Relaxed structures: P6/mmm TaB2(10-12) on F-43m BP(100)

2 cells of TaB2(10-12) on 4 of BP(100), with [10-1-1] along [01-1]; the film is strained by +3.9% and +1.9% in the plane and −1.1% along its normal. The learned potential PET-MAD placed the film on the substrate, for up to three pairs of terminations. DFT then relaxed up to 6 Å on each side of the interface, with the rest of the substrate held and the rest of the film rigid, and the same atoms of each slab alone.

The interface (72 B, 40 P and 16 Ta atoms), relaxed in r2SCAN+rVV10:
128
Lattice="0 6.4021 0 -6.4021 0 0 0 0 48" pbc="T T F"
B -3.207 3.197 7.429
B -0.006 6.398 7.429
P -3.199 1.452 7.706
P -0.001 1.741 7.703
P -6.4 4.653 7.706
P -3.202 4.942 7.703
B -4.802 1.599 8.899
B -1.598 1.602 8.902
B -4.799 4.803 8.902
B -1.601 4.8 8.899
P -4.797 0 10.045
P -1.602 0 10.044
P -4.803 3.201 10.044
P -1.596 3.201 10.045
B -3.2 0.001 11.17
B 0 0 11.169
B -6.401 3.202 11.17
B -3.201 3.201 11.169
P -3.201 1.601 12.3
P 0 1.601 12.3
P -3.201 4.802 12.3
P 0 4.802 12.3
B -4.802 1.601 13.432
B -1.601 1.601 13.432
B -4.802 4.802 13.432
B -1.601 4.802 13.432
P -4.802 0 14.564
P -1.601 0 14.564
P -4.802 3.201 14.564
P -1.601 3.201 14.564
B -3.201 0 15.695
B 0 0 15.695
B -3.201 3.201 15.695
B 0 3.201 15.695
P -3.201 1.601 16.827
P 0 1.601 16.827
P -3.201 4.802 16.827
P 0 4.802 16.827
B -4.802 1.601 17.959
B -1.601 1.601 17.959
B -4.802 4.802 17.959
B -1.601 4.802 17.959
P -4.802 0 19.091
P -1.601 0 19.091
P -4.802 3.201 19.091
P -1.601 3.201 19.091
B -3.201 0 20.222
B 0 0 20.222
B -3.201 3.201 20.222
B 0 3.201 20.222
P -3.201 1.601 21.354
P 0 1.601 21.354
P -3.201 4.802 21.354
P 0 4.802 21.354
B -4.802 1.601 22.486
B -1.601 1.601 22.486
B -4.802 4.802 22.486
B -1.601 4.802 22.486
P -4.8 0.017 23.624
P -1.602 0.018 23.624
P -4.801 3.184 23.615
P -1.602 3.184 23.615
B -3.201 3.172 24.745
B 0 3.185 24.741
B -3.201 0.011 24.768
B 0 0.029 24.754
P -3.201 4.775 25.827
P 0 4.802 25.805
P -3.201 1.605 25.959
P 0 1.623 25.952
B -4.814 4.776 26.907
B -1.589 4.776 26.907
B -4.803 1.622 27.139
B -1.599 1.622 27.139
P -4.828 6.306 28.108
P -1.575 6.306 28.108
P -4.843 3.305 28.197
P -1.559 3.305 28.197
B -3.201 6.059 29.072
B -0.001 3.427 29.336
Ta -4.837 4.904 30.256
Ta -1.566 4.904 30.256
B -4.821 0.842 30.811
B -1.583 0.842 30.811
B -3.202 0.14 30.972
B -0.001 0.088 31.063
Ta -0.001 2.446 31.581
Ta -3.202 2.401 31.657
B -3.202 4.833 32.005
B -0.001 4.866 32.094
B -4.814 4.061 32.486
B -1.59 4.061 32.486
Ta -4.809 0.062 33.032
Ta -1.595 0.062 33.032
B -4.806 2.491 33.426
B -1.599 2.491 33.426
B -3.202 1.713 33.872
B -0.001 1.704 33.9
Ta -3.202 4.132 34.345
Ta -0.001 4.112 34.367
B -3.202 0.14 34.835
B -0.001 0.153 34.842
B -4.8 5.77 35.289
B -1.604 5.77 35.289
Ta -4.803 1.783 35.74
Ta -1.602 1.783 35.74
B -4.803 4.21 36.185
B -1.602 4.21 36.185
B -3.202 3.427 36.639
B -0.001 3.427 36.639
Ta -3.201 5.83 37.132
Ta 0 5.83 37.132
B -3.203 1.851 37.562
B -0.002 1.851 37.562
B -4.803 1.035 38.02
B -1.602 1.035 38.02
Ta -4.803 3.51 38.433
Ta -1.602 3.51 38.433
B -4.802 5.894 39.122
B -1.601 5.894 39.122
B -3.202 5.127 39.562
B -0.001 5.127 39.562
Ta -3.202 1.23 39.784
Ta -0.001 1.23 39.784
B -6.401 3.515 40.328
B -3.2 3.515 40.328
B -4.801 2.712 40.58
B -1.599 2.712 40.58

The strained slab of P6/mmm TaB2(10-12) alone (32 B and 16 Ta atoms), relaxed in r2SCAN+rVV10:
48
Lattice="0 6.4021 0 -6.4021 0 0 0 0 24" pbc="T T F"
Ta -4.801 4.987 6.943
Ta -1.601 4.987 6.943
B -3.201 0.324 7.035
B 0 0.323 7.04
B -4.801 0.893 7.195
B -1.601 0.893 7.195
Ta -3.201 2.462 8.136
Ta -0.001 2.462 8.136
B -3.202 4.848 8.598
B -0.001 4.848 8.597
B -4.802 4.068 9.033
B -1.601 4.068 9.033
Ta -4.803 0.091 9.515
Ta -1.601 0.091 9.515
B -4.802 2.503 9.928
B -1.601 2.503 9.928
B -3.202 1.719 10.373
B -0.001 1.72 10.373
Ta -3.202 4.153 10.873
Ta -0.001 4.153 10.872
B -3.202 0.173 11.323
B -0.001 0.173 11.323
B -4.802 5.802 11.797
B -1.601 5.802 11.797
Ta -4.803 1.815 12.252
Ta -1.601 1.815 12.252
B -4.802 4.242 12.696
B -1.601 4.242 12.696
B -3.202 3.458 13.151
B -0.001 3.458 13.151
Ta -3.201 5.862 13.644
Ta 0 5.862 13.644
B -3.203 1.883 14.073
B -0.001 1.883 14.073
B -4.803 1.067 14.532
B -1.601 1.067 14.532
Ta -4.802 3.542 14.944
Ta -1.601 3.542 14.944
B -4.802 5.926 15.633
B -1.601 5.926 15.633
B -3.201 5.159 16.073
B 0 5.159 16.073
Ta -3.201 1.261 16.295
Ta -0.001 1.261 16.295
B -6.401 3.547 16.839
B -3.2 3.547 16.839
B -4.8 2.744 17.092
B -1.599 2.744 17.092

The interface (72 B, 40 P and 16 Ta atoms), relaxed in r2SCAN+rVV10:
128
Lattice="0 6.4021 0 -6.4021 0 0 0 0 46.08" pbc="T T F"
B -3.207 3.197 6.669
B -0.006 6.398 6.669
P -3.199 1.452 6.946
P -0.001 1.741 6.944
P -6.4 4.653 6.946
P -3.202 4.942 6.944
B -4.802 1.599 8.139
B -1.598 1.602 8.142
B -4.799 4.803 8.142
B -1.601 4.8 8.139
P -4.797 0 9.285
P -1.602 0 9.284
P -4.803 3.201 9.284
P -1.596 3.201 9.285
B -3.2 0.001 10.41
B 0 0 10.409
B -6.401 3.202 10.41
B -3.201 3.201 10.409
P -3.201 1.601 11.54
P 0 1.601 11.54
P -3.201 4.802 11.54
P 0 4.802 11.54
B -4.802 1.601 12.672
B -1.601 1.601 12.672
B -4.802 4.802 12.672
B -1.601 4.802 12.672
P -4.802 0 13.804
P -1.601 0 13.804
P -4.802 3.201 13.804
P -1.601 3.201 13.804
B -3.201 0 14.936
B 0 0 14.936
B -3.201 3.201 14.936
B 0 3.201 14.936
P -3.201 1.601 16.067
P 0 1.601 16.067
P -3.201 4.802 16.067
P 0 4.802 16.067
B -4.802 1.601 17.199
B -1.601 1.601 17.199
B -4.802 4.802 17.199
B -1.601 4.802 17.199
P -4.802 0 18.331
P -1.601 0 18.331
P -4.802 3.201 18.331
P -1.601 3.201 18.331
B -3.201 0 19.463
B 0 0 19.463
B -3.201 3.201 19.463
B 0 3.201 19.463
P -3.201 1.601 20.594
P 0 1.601 20.594
P -3.201 4.802 20.594
P 0 4.802 20.594
B -4.802 1.601 21.726
B -1.601 1.601 21.726
B -4.802 4.802 21.726
B -1.601 4.802 21.726
P -4.802 3.201 22.864
P -1.611 3.207 22.851
P -4.79 6.394 22.866
P -1.588 6.397 22.856
B -3.196 3.205 24.008
B -0.02 3.2 23.97
B -6.393 6.397 23.995
B -3.173 6.386 23.994
P -3.164 1.584 25.109
P -0.003 1.611 25.107
P -0.01 4.779 25.115
P -3.188 4.808 25.175
B -4.767 1.675 26.178
B -1.584 1.562 26.288
B -1.549 4.734 26.322
B -4.851 4.815 26.263
P -5.093 0.1 27.288
P -4.635 3.24 27.376
P -1.727 6.332 27.43
P -1.502 3.131 27.453
B -3.433 0.239 28.056
B -6.197 2.712 28.287
B -6.057 1.126 28.957
B -2.906 1.266 29.253
B -1.25 0.327 29.366
B -4.399 0.39 29.517
Ta -4.539 2.821 29.98
Ta -1.325 2.819 29.989
B -4.48 5.232 30.357
B -1.292 5.235 30.366
B -6.101 4.496 30.774
B -2.897 4.465 30.753
Ta -6.069 0.48 31.291
Ta -2.863 0.493 31.394
B -6.094 2.922 31.752
B -2.901 2.929 31.792
B -4.485 2.118 32.247
B -1.282 2.121 32.25
Ta -4.488 4.543 32.718
Ta -1.291 4.552 32.714
B -4.488 0.552 33.167
B -1.273 0.557 33.166
B -6.085 6.175 33.625
B -2.882 6.164 33.645
Ta -6.094 2.193 34.077
Ta -2.892 2.193 34.086
B -6.087 4.612 34.55
B -2.885 4.612 34.55
B -4.486 3.836 35.008
B -1.285 3.836 35.008
Ta -4.485 6.261 35.482
Ta -1.284 6.261 35.482
B -4.486 2.285 35.941
B -1.285 2.285 35.941
B -6.087 1.495 36.386
B -2.886 1.495 36.386
Ta -6.086 3.901 36.824
Ta -2.885 3.901 36.824
B -6.086 6.331 37.306
B -2.885 6.331 37.306
B -4.486 5.531 37.748
B -1.285 5.531 37.748
Ta -4.486 1.563 38.201
Ta -1.284 1.563 38.201
B -6.086 3.185 39.101
B -2.885 3.185 39.101
B -4.486 3.841 39.068
B -1.285 3.841 39.068
Ta -6.089 5.531 39.423
Ta -2.888 5.531 39.423

The strained slab of P6/mmm TaB2(10-12) alone (32 B and 16 Ta atoms), relaxed in r2SCAN+rVV10:
48
Lattice="0 6.4021 0 -6.4021 0 0 0 0 24" pbc="T T F"
B -6.045 1.257 6.87
B -2.844 1.257 6.87
B -4.444 0.468 7.14
B -1.243 0.468 7.14
Ta -4.444 2.762 7.707
Ta -1.243 2.762 7.707
B -4.444 5.261 7.946
B -1.243 5.261 7.946
B -6.045 4.497 8.387
B -2.844 4.497 8.387
Ta -6.045 0.466 9.052
Ta -2.844 0.466 9.052
B -6.045 2.932 9.437
B -2.844 2.932 9.437
B -4.444 2.12 9.899
B -1.243 2.12 9.899
Ta -4.444 4.539 10.389
Ta -1.243 4.539 10.389
B -4.444 0.563 10.848
B -1.243 0.563 10.848
B -6.045 6.166 11.302
B -2.844 6.166 11.302
Ta -6.045 2.189 11.751
Ta -2.844 2.189 11.751
B -6.045 4.612 12.217
B -2.844 4.612 12.217
B -4.445 3.835 12.675
B -1.244 3.835 12.675
Ta -4.443 6.261 13.15
Ta -1.242 6.261 13.15
B -4.444 2.285 13.609
B -1.243 2.285 13.609
B -6.045 1.494 14.054
B -2.844 1.494 14.054
Ta -6.045 3.901 14.492
Ta -2.844 3.901 14.492
B -6.045 6.331 14.974
B -2.844 6.331 14.974
B -4.445 5.53 15.415
B -1.244 5.53 15.415
Ta -4.444 1.563 15.869
Ta -1.243 1.563 15.869
B -4.445 3.84 16.735
B -1.244 3.84 16.735
B -6.045 3.184 16.769
B -2.844 3.184 16.769
Ta -6.047 5.531 17.09
Ta -2.846 5.531 17.09

The interface (72 B, 40 P and 16 Ta atoms), relaxed in r2SCAN+rVV10:
128
Lattice="0 6.4021 0 -6.4021 0 0 0 0 48" pbc="T T F"
P -3.2 1.593 6.949
P -6.401 4.794 6.949
B -4.329 1.6 8.419
B -2.072 1.602 8.422
B -5.274 4.803 8.422
B -1.128 4.801 8.419
P -4.801 0 9.399
P -1.599 0 9.397
P -4.8 3.201 9.397
P -1.599 3.201 9.399
B -6.401 0.044 10.553
B -6.401 3.156 10.554
B -3.2 3.245 10.553
B -3.2 6.357 10.554
P -3.2 1.6 11.665
P 0 1.599 11.704
P -6.401 4.801 11.665
P -3.201 4.801 11.704
B -4.802 1.601 12.816
B -1.601 1.601 12.816
B -4.802 4.802 12.816
B -1.601 4.802 12.816
P -4.802 0 13.948
P -1.601 0 13.948
P -4.802 3.201 13.948
P -1.601 3.201 13.948
B -3.201 0 15.079
B 0 0 15.079
B -3.201 3.201 15.079
B 0 3.201 15.079
P -3.201 1.601 16.211
P 0 1.601 16.211
P -3.201 4.802 16.211
P 0 4.802 16.211
B -4.802 1.601 17.343
B -1.601 1.601 17.343
B -4.802 4.802 17.343
B -1.601 4.802 17.343
P -4.802 0 18.475
P -1.601 0 18.475
P -4.802 3.201 18.475
P -1.601 3.201 18.475
B -3.201 0 19.606
B 0 0 19.606
B -3.201 3.201 19.606
B 0 3.201 19.606
P -3.201 1.601 20.738
P 0 1.601 20.738
P -3.201 4.802 20.738
P 0 4.802 20.738
B -4.802 1.601 21.87
B -1.601 1.601 21.87
B -4.802 4.802 21.87
B -1.601 4.802 21.87
P -4.802 0 23.002
P -1.601 0 23.002
P -4.802 3.201 23.002
P -1.601 3.201 23.002
B -3.193 0.008 24.116
B -3.198 3.206 24.14
B -0.011 3.198 24.145
B -0.009 6.401 24.128
P -3.182 1.588 25.265
P -0.004 1.581 25.278
P -3.209 4.833 25.256
P -0.034 4.814 25.271
B -4.818 4.846 26.349
B -4.783 1.588 26.367
B -1.596 1.566 26.435
B -1.644 4.816 26.425
P -4.753 3.238 27.421
P -1.613 3.196 27.545
P -4.848 0.01 27.57
P -1.649 6.378 27.668
B -6.317 3.209 28.44
B -3.244 3.171 28.585
B -0.022 0.01 28.742
B -3.304 6.296 28.728
P -0.065 1.764 29.564
P -3.028 4.62 29.768
Ta -4.654 2.932 30.764
Ta -4.801 6.081 30.756
B -0.625 2.771 31.206
B -0.618 6.015 31.309
B -6.294 4.42 31.58
B -6.296 1.179 31.798
Ta -2.223 4.443 32.12
Ta -2.235 1.205 32.191
B -4.656 1.24 32.515
B -4.7 4.441 32.576
B -3.887 2.842 32.997
B -3.895 6.025 32.978
Ta -6.301 2.818 33.534
Ta -6.284 6.005 33.593
B -2.31 2.821 33.93
B -2.314 6.021 33.94
B -1.542 1.222 34.42
B -1.521 4.418 34.447
Ta -3.937 1.226 34.859
Ta -3.939 4.421 34.864
B -6.362 1.225 35.355
B -6.374 4.411 35.371
B -5.592 2.821 35.808
B -5.583 6.025 35.822
Ta -1.613 2.823 36.265
Ta -1.613 6.024 36.265
B -4.04 2.823 36.71
B -4.04 6.024 36.71
B -3.257 1.222 37.164
B -3.257 4.423 37.164
Ta -5.66 1.221 37.657
Ta -5.66 4.422 37.657
B -1.681 1.223 38.087
B -1.681 4.424 38.087
B -0.866 2.823 38.545
B -0.866 6.024 38.545
Ta -3.34 2.823 38.958
Ta -3.34 6.024 38.958
B -5.724 2.823 39.647
B -5.724 6.024 39.647
B -4.958 1.222 40.087
B -4.958 4.423 40.087
Ta -1.06 1.222 40.309
Ta -1.06 4.423 40.309
B -3.345 1.22 40.853
B -3.345 4.422 40.853
B -2.542 2.821 41.105
B -2.542 6.022 41.105
